Relaxed surfaces of IrPd2Te2As (Pnma)

Miller indices refer to the conventional cell with roughly a = 5.6 Å, b = 3.9 Å, c = 22.2 Å. A slab's termination, or an adsorbate's site, needn't be the most stable one. Unless it was free, the lattice is the bulk crystal's, which may come from another functional.

A (001) slab (4 As, 4 Ir, 8 Pd and 8 Te atoms), relaxed in RPBE with the first 12 atoms held:
24
Lattice="3.9625 0 0 0 5.6945 0 0 0 34.9037" pbc="T T F"
Te 2.972 1.874 5.949
Pd 0.991 0.297 7.018
Pd 0.991 3.103 7.5
Te 2.972 4.723 8.377
Te 0.991 1.7 9.977
Ir 2.972 0.058 10.91
Pd 2.972 2.937 11.565
As 0.991 4.661 12.08
As 2.972 1.033 13.3
Pd 0.991 2.758 13.815
Ir 0.991 5.636 14.47
Te 2.972 3.994 15.403
Te 0.991 0.961 16.99
Pd 2.972 2.684 17.835
Pd 2.972 5.527 18.613
Te 0.991 3.807 19.469
Te 2.972 1.136 21.04
Ir 0.991 2.772 21.997
Pd 0.991 5.561 22.65
As 2.972 3.86 23.105
As 0.991 1.702 24.403
Pd 2.972 0.031 25.047
Ir 2.972 2.865 25.339
Te 0.991 4.322 26.542

A (001) slab with H added as an adsorbate (8 As, 1 H, 8 Ir, 16 Pd and 16 Te atoms), relaxed in RPBE with the first 24 atoms held:
49
Lattice="3.9625 5.6945 0 -3.9625 5.6945 0 0 0 34.9037" pbc="T T F"
Te -0.991 1.874 5.949
Te -0.991 7.568 5.949
Pd -2.972 5.992 7.018
Pd 0.991 5.992 7.018
Pd 0.991 3.103 7.5
Pd 0.991 8.797 7.5
Te -0.991 4.723 8.377
Te 2.972 4.723 8.377
Te 0.991 1.7 9.977
Te 0.991 7.395 9.977
Ir -0.991 5.753 10.91
Ir 2.972 5.753 10.91
Pd -0.991 2.937 11.565
Pd -0.991 8.631 11.565
As -2.972 4.661 12.08
As 0.991 4.661 12.08
As -0.991 6.728 13.3
As 2.972 6.728 13.3
Pd 0.991 2.758 13.815
Pd 0.991 8.452 13.815
Ir -2.972 5.636 14.47
Ir 0.991 5.636 14.47
Te -0.991 3.994 15.403
Te -0.991 9.689 15.403
Te -2.973 6.65 17
Te 0.992 6.65 17
Pd -0.991 2.688 17.832
Pd -0.991 8.384 17.835
Pd -0.991 5.534 18.626
Pd 2.972 5.534 18.642
Te 0.984 3.806 19.476
Te 0.998 9.5 19.476
Te 2.972 6.807 21.084
Te -0.991 6.851 21.053
Ir 0.979 2.774 22.001
Ir 1.002 8.469 22.001
Pd -2.982 5.569 22.654
Pd 1.001 5.569 22.654
As -0.991 3.893 23.14
As -0.991 9.556 23.141
As 0.989 1.719 24.407
As 0.992 7.413 24.407
Pd -0.991 5.699 25.051
Pd 2.972 5.689 25.095
Ir -0.991 2.861 25.366
Ir -0.991 8.534 25.517
Te -2.962 4.287 26.621
Te 0.981 4.287 26.621
H -0.991 7.445 26.722

A (001) slab with H added as an adsorbate (8 As, 1 H, 8 Ir, 16 Pd and 16 Te atoms), relaxed in RPBE with the first 24 atoms held:
49
Lattice="3.9625 5.6945 0 -3.9625 5.6945 0 0 0 34.9037" pbc="T T F"
Te -2.972 4.355 5.853
Te 0.991 4.355 5.853
Ir -0.991 2.898 7.055
Ir -0.991 8.592 7.055
Pd -0.991 5.757 7.349
Pd 2.972 5.757 7.349
As 0.991 1.735 7.986
As 0.991 7.43 7.986
As -0.991 3.886 9.294
As -0.991 9.58 9.294
Pd -2.972 5.605 9.748
Pd 0.991 5.605 9.748
Ir 0.991 2.789 10.402
Ir 0.991 8.484 10.402
Te -0.991 6.841 11.335
Te 2.972 6.841 11.335
Te 0.991 3.804 12.934
Te 0.991 9.499 12.934
Pd -0.991 5.531 13.762
Pd 2.972 5.531 13.762
Pd -0.991 2.684 14.574
Pd -0.991 8.378 14.574
Te -2.972 6.652 15.403
Te 0.991 6.652 15.403
Te -0.991 4.006 16.993
Te -0.99 9.7 16.993
Ir -2.972 5.637 17.948
Ir 0.991 5.639 17.936
Pd 0.991 2.753 18.597
Pd 0.991 8.458 18.601
As -0.988 6.739 19.104
As 2.969 6.739 19.104
As -2.972 4.667 20.331
As 0.991 4.658 20.31
Pd -0.987 2.936 20.88
Pd -0.994 8.631 20.88
Ir -0.973 5.766 21.473
Ir 2.954 5.766 21.473
Te 0.991 1.674 22.459
Te 0.991 7.385 22.481
Te -0.936 4.721 23.997
Te 2.918 4.721 23.997
Pd 0.991 3.093 24.983
Pd 0.991 8.909 25.123
Pd 0.991 6.096 25.325
Pd -2.972 6.008 25.434
H -2.972 4.505 26.272
Te -0.973 1.854 26.553
Te -1.008 7.548 26.553

A (001) slab with S added as an adsorbate (8 As, 8 Ir, 16 Pd, 1 S and 16 Te atoms), relaxed in RPBE with the first 24 atoms held:
49
Lattice="3.9625 5.6945 0 -3.9625 5.6945 0 0 0 34.9037" pbc="T T F"
Te -0.991 1.874 5.949
Te -0.991 7.568 5.949
Pd -2.972 5.992 7.018
Pd 0.991 5.992 7.018
Pd 0.991 3.103 7.5
Pd 0.991 8.797 7.5
Te -0.991 4.723 8.377
Te 2.972 4.723 8.377
Te 0.991 1.7 9.977
Te 0.991 7.395 9.977
Ir -0.991 5.753 10.91
Ir 2.972 5.753 10.91
Pd -0.991 2.937 11.565
Pd -0.991 8.631 11.565
As -2.972 4.661 12.08
As 0.991 4.661 12.08
As -0.991 6.728 13.3
As 2.972 6.728 13.3
Pd 0.991 2.758 13.815
Pd 0.991 8.452 13.815
Ir -2.972 5.636 14.47
Ir 0.991 5.636 14.47
Te -0.991 3.994 15.403
Te -0.991 9.689 15.403
Te -2.977 6.641 17.003
Te 0.984 6.645 17.001
Pd -0.993 2.67 17.834
Pd -1 8.368 17.843
Pd -0.984 5.506 18.63
Pd 2.956 5.505 18.622
Te 0.977 3.78 19.49
Te 0.992 9.491 19.478
Te -0.984 6.782 21.062
Te 2.981 6.752 21.078
Ir 0.943 2.695 21.967
Ir 0.993 8.4 21.952
Pd -2.91 5.453 22.628
Pd 1.284 5.466 22.773
As -0.86 3.97 23.188
As -0.974 9.331 23.257
As 1.202 7.454 24.309
As 0.916 1.576 24.394
Pd 3.211 5.404 25.073
Ir -0.936 2.907 25.376
Pd 0.163 5.543 25.408
Ir -0.983 8.117 25.639
Te 0.958 9.792 26.664
Te 1.076 3.671 27.01
S -1.046 6.462 27.149

A (001) slab with S added as an adsorbate (8 As, 8 Ir, 16 Pd, 1 S and 16 Te atoms), relaxed in RPBE with the first 24 atoms held:
49
Lattice="3.9625 5.6945 0 -3.9625 5.6945 0 0 0 34.9037" pbc="T T F"
Te -0.991 1.874 5.949
Te -0.991 7.568 5.949
Pd -2.972 5.992 7.018
Pd 0.991 5.992 7.018
Pd 0.991 3.103 7.5
Pd 0.991 8.797 7.5
Te -0.991 4.723 8.377
Te 2.972 4.723 8.377
Te 0.991 1.7 9.977
Te 0.991 7.395 9.977
Ir -0.991 5.753 10.91
Ir 2.972 5.753 10.91
Pd -0.991 2.937 11.565
Pd -0.991 8.631 11.565
As -2.972 4.661 12.08
As 0.991 4.661 12.08
As -0.991 6.728 13.3
As 2.972 6.728 13.3
Pd 0.991 2.758 13.815
Pd 0.991 8.452 13.815
Ir -2.972 5.636 14.47
Ir 0.991 5.636 14.47
Te -0.991 3.994 15.403
Te -0.991 9.689 15.403
Te -2.974 6.636 17.004
Te 0.989 6.654 16.999
Pd -0.991 2.681 17.839
Pd -0.999 8.376 17.839
Pd -0.983 5.525 18.628
Pd 2.958 5.517 18.63
Te 0.982 3.787 19.484
Te 0.994 9.508 19.478
Te -0.993 6.827 21.064
Te 2.933 6.803 21.067
Ir 0.949 2.749 22
Ir 0.989 8.467 21.99
Pd -3.057 5.555 22.583
Pd 1.018 5.545 22.742
As -1.011 3.875 23.133
As -1.003 9.496 23.179
As 0.936 1.73 24.391
As 0.974 7.394 24.437
Pd -1.106 5.718 24.91
Pd 3.036 5.704 25.09
Ir -1.04 2.877 25.381
Ir -0.975 8.532 25.484
Te -2.956 4.425 26.563
Te 0.905 4.035 26.878
S -1.672 7.883 27.68

A (001) slab with S added as an adsorbate (8 As, 8 Ir, 16 Pd, 1 S and 16 Te atoms), relaxed in RPBE with the first 24 atoms held:
49
Lattice="3.9625 5.6945 0 -3.9625 5.6945 0 0 0 34.9037" pbc="T T F"
Te -0.991 1.874 5.949
Te -0.991 7.568 5.949
Pd -2.972 5.992 7.018
Pd 0.991 5.992 7.018
Pd 0.991 3.103 7.5
Pd 0.991 8.797 7.5
Te -0.991 4.723 8.377
Te 2.972 4.723 8.377
Te 0.991 1.7 9.977
Te 0.991 7.395 9.977
Ir -0.991 5.753 10.91
Ir 2.972 5.753 10.91
Pd -0.991 2.937 11.565
Pd -0.991 8.631 11.565
As -2.972 4.661 12.08
As 0.991 4.661 12.08
As -0.991 6.728 13.3
As 2.972 6.728 13.3
Pd 0.991 2.758 13.815
Pd 0.991 8.452 13.815
Ir -2.972 5.636 14.47
Ir 0.991 5.636 14.47
Te -0.991 3.994 15.403
Te -0.991 9.689 15.403
Te -2.972 6.643 17.004
Te 0.991 6.643 17.004
Pd -0.991 2.679 17.835
Pd -0.991 8.375 17.829
Pd -0.991 5.517 18.63
Pd 2.972 5.525 18.642
Te 1.001 3.793 19.479
Te 0.981 9.487 19.479
Te -0.991 6.776 21.085
Te 2.972 6.823 21.086
Ir 1.029 2.762 21.985
Ir 0.953 8.456 21.985
Pd -2.884 5.547 22.693
Pd 0.903 5.547 22.693
As -0.991 3.78 23.135
As -0.991 9.601 23.15
As 1.032 1.723 24.445
As 0.95 7.418 24.445
Pd 2.972 5.743 24.977
Pd -0.991 5.764 25.195
Ir -0.991 2.881 25.429
Ir -0.991 8.621 25.404
Te -2.966 4.349 26.681
Te 0.984 4.349 26.681
S -0.991 2.754 27.813

A (001) slab (8 As, 8 Ir, 16 Pd and 16 Te atoms), relaxed in RPBE with the first 24 atoms held:
48
Lattice="3.9625 5.6945 0 -3.9625 5.6945 0 0 0 34.9037" pbc="T T F"
Te -0.991 1.874 5.949
Te -0.991 7.568 5.949
Pd -2.972 5.992 7.018
Pd 0.991 5.992 7.018
Pd 0.991 3.103 7.5
Pd 0.991 8.797 7.5
Te -0.991 4.723 8.377
Te 2.972 4.723 8.377
Te 0.991 1.7 9.977
Te 0.991 7.395 9.977
Ir -0.991 5.753 10.91
Ir 2.972 5.753 10.91
Pd -0.991 2.937 11.565
Pd -0.991 8.631 11.565
As -2.972 4.661 12.08
As 0.991 4.661 12.08
As -0.991 6.728 13.3
As 2.972 6.728 13.3
Pd 0.991 2.758 13.815
Pd 0.991 8.452 13.815
Ir -2.972 5.636 14.47
Ir 0.991 5.636 14.47
Te -0.991 3.994 15.403
Te -0.991 9.689 15.403
Te -2.973 6.652 16.996
Te 0.99 6.652 16.997
Pd -0.991 2.692 17.838
Pd -0.992 8.387 17.838
Pd -0.992 5.537 18.625
Pd 2.97 5.535 18.625
Te 0.988 3.812 19.482
Te 0.989 9.507 19.481
Te -0.996 6.84 21.052
Te 2.966 6.838 21.053
Ir 0.984 2.779 22.013
Ir 0.984 8.475 22.01
Pd -2.981 5.57 22.664
Pd 0.984 5.57 22.663
As -0.999 3.872 23.119
As -0.999 9.566 23.12
As 0.988 1.71 24.416
As 0.99 7.404 24.415
Pd -0.997 5.733 25.061
Pd 2.969 5.735 25.066
Ir -0.99 2.875 25.353
Ir -0.99 8.567 25.353
Te -2.971 4.331 26.555
Te 0.993 4.33 26.554
